Relaxed point defects in Rb2Hg2PdI8 (C2/m)

Each is one defect in a periodic cell, named by the atoms that it adds and removes. Nearby atoms may have rearranged, and its site needn't be the most stable one. Unless it was free, the lattice is the bulk crystal's, which may come from another functional.

One interstitial O atom (Hg8I32OPd4Rb8, charge +2), loosely relaxed in r2SCAN+rVV10:
53
Lattice="-3.4976 7.6956 10.2591 3.4976 7.6956 -10.2591 -9.1869 0 -10.4698" pbc="T T T"
Hg -5.394 7.986 -16.725
I -2.981 7.891 -15.488
I -6.971 7.709 -13.559
Rb -7.34 3.955 -12.248
Rb -7.389 11.674 -12.247
Rb -0.97 7.629 -12.097
I -4.091 5.713 -11.758
I -4.366 9.684 -11.606
Pd -2.85 3.878 -10.33
I -7.805 1.841 -9.18
O -4.375 12.109 -9.183
I -7.939 5.853 -9.069
I -7.873 9.559 -9.149
I -1.61 9.74 -9.072
I -1.532 5.715 -8.976
I -7.963 13.559 -9.018
Rb -4.726 7.532 -8.555
I -4.699 11.32 -7.46
I 1.306 7.804 -7.213
I -5.003 3.946 -6.927
Hg -8.847 7.873 -6.56
Hg -2.358 3.987 -6.468
Hg -2.5 12.067 -5.889
I -9.04 11.659 -5.397
I -9.03 3.789 -5.341
I -6.481 8.013 -5.292
I -2.651 7.709 -5.245
I -0.112 3.885 -5.061
I 0.026 11.582 -5.145
Hg -6.561 3.336 -4.356
Hg -0.282 7.763 -4.024
Hg -6.844 11.351 -3.932
I -4.201 11.503 -3.355
I -10.438 7.699 -3.285
I -4.643 3.689 -2.344
Rb -4.431 7.834 -1.953
I -7.671 5.794 -1.719
I -1.19 1.822 -1.489
I -1.305 5.845 -1.362
I -1.259 9.574 -1.38
I -7.66 9.738 -1.421
I -1.311 13.514 -1.313
Pd -6.362 3.93 -0.274
Pd -12.673 7.691 -0.218
Pd -0.008 7.7 -0.012
I -4.892 5.742 1.09
I -5.147 9.719 1.362
Rb -8.207 7.508 1.547
Rb -1.788 3.812 1.734
Rb -1.859 11.484 1.79
I -2.202 7.76 3.091
I -6.141 7.478 4.983
Hg -3.756 7.613 6.275

One interstitial O atom (Hg8I32OPd4Rb8, charge -1, atomic moments summing to 0.8 μB), loosely relaxed in r2SCAN+rVV10:
53
Lattice="-3.4976 7.6956 10.2591 3.4976 7.6956 -10.2591 -9.1869 0 -10.4698" pbc="T T T"
Hg -5.277 7.732 -16.884
I -3.004 7.8 -15.469
I -6.953 7.682 -13.606
Rb -7.35 3.891 -12.225
Rb -7.358 11.596 -12.242
Rb -0.99 7.681 -12.102
I -4.134 5.73 -11.794
I -4.208 9.756 -11.536
Pd -2.896 3.869 -10.393
I -7.685 1.761 -9.179
I -7.881 5.818 -9.12
I -7.887 9.477 -9.129
I -7.91 13.488 -9.09
I -1.617 5.713 -9.017
I -1.453 9.709 -9.044
Rb -4.689 7.705 -8.529
O -3.813 12.165 -8.014
I -5.106 3.925 -7.289
I 1.361 7.706 -7.219
I -5.556 11.444 -6.758
Hg -2.244 12.001 -6.688
Hg -8.907 8.48 -6.276
Hg -2.677 3.8 -6.219
I -9.07 3.751 -5.291
I -2.639 7.671 -5.262
I -9.311 11.315 -5.308
I -0.23 3.77 -5.193
I -6.567 7.514 -5.245
I -0.152 11.678 -5.119
Hg -6.657 3.841 -4.185
Hg -6.582 11.132 -4.061
Hg -0.293 7.637 -3.99
I -10.514 7.588 -3.264
I -4.198 3.765 -3.155
I -4.028 11.624 -2.944
Rb -4.475 7.903 -2.026
I -7.552 5.74 -1.49
I -1.28 5.846 -1.465
I -7.663 9.717 -1.526
I -1.237 1.818 -1.396
I -1.248 9.547 -1.364
I -1.334 13.565 -1.332
Pd -12.613 7.662 -0.246
Pd -6.303 3.921 -0.026
Pd 0.002 7.657 -0.024
I -4.619 5.78 0.872
I -5.173 9.696 1.269
Rb -1.94 11.537 1.706
Rb -1.689 3.715 1.782
Rb -8.033 7.286 1.774
I -2.128 7.737 3.073
I -6.194 7.685 5.065
Hg -3.647 7.651 5.873

One interstitial O atom (Hg8I32OPd4Rb8, charge +1, atomic moments summing to 0.8 μB), loosely relaxed in r2SCAN+rVV10:
53
Lattice="-3.4976 7.6956 10.2591 3.4976 7.6956 -10.2591 -9.1869 0 -10.4698" pbc="T T T"
Hg -5.46 7.869 -16.451
I -2.996 7.744 -15.456
I -7.027 7.875 -13.467
Rb -7.371 11.627 -12.171
Rb -7.069 3.591 -12.131
Rb -1.071 7.739 -12.124
I -4.105 5.659 -11.751
I -4.208 9.719 -11.615
Pd -2.892 11.57 -10.289
Pd 3.441 7.751 -10.147
I -7.992 5.818 -9.229
I -7.922 9.499 -9.158
I -7.966 1.913 -9.009
I -1.551 5.759 -8.979
I -7.951 13.607 -9.001
I -1.561 9.745 -8.937
Rb -4.747 7.615 -8.574
I -5.076 3.893 -7.305
I -5.124 11.525 -7.334
I 1.314 7.839 -7.121
Hg -2.547 3.74 -6.455
Hg -8.886 7.786 -6.314
Hg -2.703 11.047 -6.244
I -9.159 3.78 -5.335
I -9.078 11.469 -5.294
I -6.479 7.694 -5.223
I -2.668 7.928 -5.216
I -0.244 3.907 -5.053
I -0.249 11.498 -5.117
Hg -0.175 8.487 -4.223
Hg -6.63 11.589 -4.241
Hg -6.825 3.757 -4.054
I -4.308 3.796 -3.202
I -10.543 7.633 -3.203
I -4.164 11.642 -3.241
I -1.049 5.459 -2.237
Rb -4.333 7.452 -1.761
I -7.632 5.705 -1.457
I -7.409 9.627 -1.479
I -1.339 1.872 -1.299
I -1.389 9.611 -1.334
I -1.359 13.61 -1.249
O -1.567 6.443 -0.635
Pd -6.256 11.556 -0.105
Pd -0.227 7.725 0.134
I -5.156 5.757 1.349
I -4.995 9.752 1.347
Rb -1.955 4.091 1.655
Rb -8.233 7.769 1.67
Rb -1.834 11.601 1.849
I -2.154 7.752 3.143
I -6.191 7.774 5.081
Hg -3.82 7.732 6.268

One interstitial O atom (Hg8I32OPd4Rb8, charge +2), relaxed in HSE06:
53
Lattice="-3.4976 7.6956 10.2591 3.4976 7.6956 -10.2591 -9.1869 0 -10.4698" pbc="T T T"
Hg -5.385 7.962 -16.769
I -3.003 7.92 -15.512
I -6.962 7.716 -13.587
Rb -7.34 3.959 -12.248
Rb -7.375 11.675 -12.228
Rb -0.937 7.576 -12.092
I -4.062 5.712 -11.758
I -4.399 9.718 -11.607
Pd -9.178 7.706 -10.479
Pd -2.857 3.881 -10.324
I -7.838 1.845 -9.192
O -4.36 12.117 -9.176
I -7.955 5.861 -9.071
I -7.88 9.56 -9.148
I -1.623 9.74 -9.106
I -8 13.567 -9.008
I -1.579 5.697 -8.939
Rb -4.752 7.519 -8.574
I -4.642 11.349 -7.449
I 1.298 7.818 -7.18
I -4.998 3.954 -6.839
Hg -8.851 7.868 -6.585
Hg -2.346 3.984 -6.462
Hg -2.455 12.115 -5.904
I -9.058 11.664 -5.363
I -9.024 3.803 -5.31
I -6.506 8.016 -5.32
I -2.631 7.679 -5.226
I 0.04 11.573 -5.176
I -0.099 3.848 -5.09
Hg -6.57 3.317 -4.352
Hg -0.281 7.742 -3.995
Hg -6.858 11.367 -3.932
I -4.206 11.496 -3.443
I -10.421 7.687 -3.303
I -4.703 3.67 -2.303
Rb -4.401 7.854 -1.951
I -7.636 5.791 -1.705
I -1.196 1.805 -1.487
I -7.616 9.761 -1.455
I -1.289 5.874 -1.356
I -1.231 9.555 -1.388
I -1.299 13.533 -1.322
Pd -6.378 3.932 -0.278
Pd -12.677 7.692 -0.218
I -4.915 5.749 1.045
I -5.193 9.721 1.368
Rb -8.247 7.52 1.535
Rb -1.784 3.794 1.733
Rb -1.859 11.474 1.781
I -2.208 7.753 3.119
I -6.108 7.456 5.015
Hg -3.748 7.615 6.322

One interstitial O atom (Hg8I32OPd4Rb8, charge +1, atomic moments summing to 0.8 μB), loosely relaxed in HSE06:
53
Lattice="-3.4976 7.6956 10.2591 3.4976 7.6956 -10.2591 -9.1869 0 -10.4698" pbc="T T T"
Hg -5.447 7.841 -16.532
I -3.038 7.688 -15.467
I -7.122 7.894 -13.49
Rb -6.987 3.593 -12.077
Rb -1.063 7.774 -12.126
Rb -7.387 11.604 -12.147
I -4.062 5.664 -11.701
I -4.201 9.728 -11.641
Pd -9.189 0.101 -10.398
Pd -2.906 11.561 -10.295
I -8.036 5.82 -9.265
I -7.955 9.487 -9.145
I -7.937 13.621 -9.079
I -7.934 1.901 -8.991
I -1.61 9.719 -8.956
I -1.558 5.742 -8.935
Rb -4.773 7.611 -8.595
I -5.094 3.884 -7.272
I -5.136 11.464 -7.285
I 1.305 7.789 -7.107
Hg -2.557 3.82 -6.502
Hg -8.89 7.759 -6.359
Hg -2.666 11.281 -6.331
I -9.168 3.824 -5.287
I -6.508 7.684 -5.248
I -9.043 11.464 -5.249
I -0.263 3.86 -5.098
I -2.718 7.87 -5.131
I -0.272 11.476 -5.126
Hg -0.249 8.414 -4.243
Hg -6.619 11.581 -4.186
Hg -6.849 3.811 -4.004
I -4.319 3.857 -3.23
I -10.532 7.68 -3.23
I -4.151 11.698 -3.245
I -0.999 5.311 -2.247
Rb -4.369 7.504 -1.719
I -7.658 5.706 -1.413
I -7.366 9.64 -1.445
I -1.305 1.931 -1.292
I -1.411 9.633 -1.273
I -1.337 13.698 -1.29
O -1.495 6.435 -0.795
Pd -6.24 11.555 -0.065
Pd -0.181 7.743 0.071
I -5.163 5.704 1.365
I -5 9.748 1.375
Rb -8.222 7.747 1.697
Rb -1.944 4.002 1.76
Rb -1.821 11.636 1.831
I -2.168 7.725 3.162
I -6.174 7.743 5.106
Hg -3.781 7.681 6.211

One interstitial O atom (Hg8I32OPd4Rb8), relaxed in HSE06:
53
Lattice="-3.4976 7.6956 10.2591 3.4976 7.6956 -10.2591 -9.1869 0 -10.4698" pbc="T T T"
Hg -5.452 7.769 -16.552
I -3.02 7.729 -15.502
I -7.004 7.975 -13.52
Rb -7.344 11.616 -12.183
Rb -7.145 3.621 -12.097
Rb -1.028 7.724 -12.12
I -4.123 5.654 -11.737
I -4.144 9.736 -11.654
Pd -2.897 11.59 -10.292
Pd 3.453 7.697 -10.159
I -7.919 9.505 -9.183
I -8.009 5.852 -9.148
I -8.002 1.864 -9.003
I -1.567 5.735 -8.998
I -1.574 9.766 -8.953
I -7.913 13.587 -9.001
Rb -4.742 7.641 -8.616
I -5.053 3.858 -7.302
I -5.082 11.48 -7.258
I 1.287 7.684 -7.09
Hg -2.542 3.766 -6.46
Hg -8.86 7.74 -6.484
Hg -2.629 11.16 -6.26
I -9.111 3.838 -5.312
I -6.524 7.707 -5.256
I -2.684 7.992 -5.212
I -9.071 11.531 -5.249
I -0.26 3.928 -5.091
I -0.214 11.516 -5.146
Hg -6.618 11.593 -4.252
Hg -6.781 3.782 -4.075
Hg -0.279 8.316 -4.031
I -4.279 3.822 -3.234
I -10.531 7.678 -3.23
I -4.174 11.701 -3.236
I -1.068 5.52 -2.237
Rb -4.298 7.408 -1.677
I -7.423 9.66 -1.499
I -7.652 5.707 -1.442
I -1.308 1.819 -1.288
I -1.406 9.555 -1.334
I -1.313 13.559 -1.277
O -1.57 6.351 -0.539
Pd -6.277 11.557 -0.112
Pd -0.239 7.725 0.144
I -5.019 9.755 1.316
I -5.217 5.748 1.397
Rb -1.961 4.184 1.556
Rb -8.264 7.794 1.637
Rb -1.823 11.602 1.847
I -2.194 7.792 3.188
I -6.166 7.769 5.102
Hg -3.853 7.742 6.388

One interstitial O atom (Hg8I32OPd4Rb8, charge -1, atomic moments summing to 0.8 μB), loosely relaxed in HSE06:
53
Lattice="-3.4976 7.6956 10.2591 3.4976 7.6956 -10.2591 -9.1869 0 -10.4698" pbc="T T T"
Hg -5.405 7.637 -16.614
I -2.996 7.7 -15.531
I -7.047 7.741 -13.584
Rb -7.343 11.574 -12.253
Rb -7.258 3.799 -12.245
Rb -1.055 7.715 -12.134
I -4.134 5.655 -11.701
I -4.177 9.686 -11.681
I -7.988 5.763 -9.17
I -7.919 9.42 -9.205
I -7.895 13.52 -9.168
I -7.844 1.763 -9.115
I -1.462 5.677 -9.062
I -1.588 9.716 -9
Rb -4.661 7.547 -8.642
I -5.248 11.174 -7.686
I -4.996 3.858 -7.284
I 1.355 7.652 -7.189
O -4.039 13.101 -6.712
Hg -8.868 7.557 -6.569
Hg -2.47 3.86 -6.481
Hg -2.323 12.292 -6.022
I -8.981 3.806 -5.315
I -2.696 7.641 -5.252
I -6.525 7.678 -5.33
I -9.012 11.655 -5.3
I -0.148 3.939 -5.18
I -0.059 11.374 -5.128
Hg -6.31 11.508 -5.096
Hg -6.651 3.753 -4.053
Hg -0.378 7.614 -3.963
I -10.446 7.703 -3.286
I -4.295 11.495 -3.301
I -4.142 3.752 -3.223
Rb -4.54 7.829 -1.961
I -7.574 5.669 -1.562
I -1.33 5.813 -1.475
I -1.331 9.514 -1.364
I -1.33 13.55 -1.361
I -1.295 1.857 -1.306
I -7.658 9.679 -1.345
Pd -6.306 3.843 -0.159
Pd -0.065 7.624 -0.061
Pd -6.302 11.531 -0.114
Pd -0.012 15.368 0.011
I -4.837 5.668 0.977
I -5.034 9.696 1.28
Rb -8.096 7.469 1.7
Rb -1.855 3.76 1.798
Rb -1.775 11.484 1.836
I -2.193 7.616 3.102
I -6.072 7.916 5.124
Hg -3.808 7.861 6.499

One interstitial O atom (Hg8I32OPd4Rb8, charge -2), relaxed in HSE06:
53
Lattice="-3.4976 7.6956 10.2591 3.4976 7.6956 -10.2591 -9.1869 0 -10.4698" pbc="T T T"
Hg -5.618 7.69 -16.282
I -3.082 7.69 -15.523
I -7.136 7.335 -13.552
Rb -7.398 11.504 -12.288
Rb -7.527 3.769 -12.18
Rb -1.027 7.798 -12.095
I -4.199 5.659 -11.739
I -4.254 9.631 -11.7
Pd -2.886 3.856 -10.378
Pd -9.113 7.71 -10.361
I -7.858 13.562 -9.247
I -7.963 1.835 -9.064
I -1.534 5.71 -9.129
I -7.701 9.581 -9.142
I -7.821 5.879 -8.994
I -1.62 9.873 -9.028
Rb -4.557 7.712 -8.51
I -4.889 3.84 -7.19
I 1.32 7.556 -7.219
I -4.828 11.778 -7.136
Hg -2.417 12.601 -6.487
Hg -8.81 8.103 -6.442
Hg -2.542 3.137 -5.973
I -9.04 3.625 -5.29
I -6.459 7.785 -5.277
I -8.962 11.484 -5.281
I -0.09 3.911 -5.177
I -2.757 7.147 -5.157
I -0.12 10.678 -4.859
Hg -6.552 3.806 -4.404
Hg -0.351 7.986 -4.258
Hg -6.586 11.681 -4.119
I -10.694 7.775 -3.365
I -4.224 3.787 -3.124
I -4.131 11.643 -3.142
Rb -4.475 7.894 -2.037
I -7.74 5.637 -1.721
I -1.286 13.63 -1.479
I -7.692 9.682 -1.424
I -1.282 9.524 -1.192
I -1.442 1.933 -1.144
I -1.326 5.881 -1.12
Pd -6.431 3.879 -0.29
Pd -0.037 0.04 -0.015
I -5.103 5.843 0.775
I -5.055 9.763 1.25
Rb -8.251 7.722 1.648
Rb -1.821 11.716 1.704
Rb -2.103 4.156 2.103
I -2.025 8.155 2.932
O -4.028 5.654 3.958
I -6.352 8.054 5.107
Hg -3.387 6.695 5.599
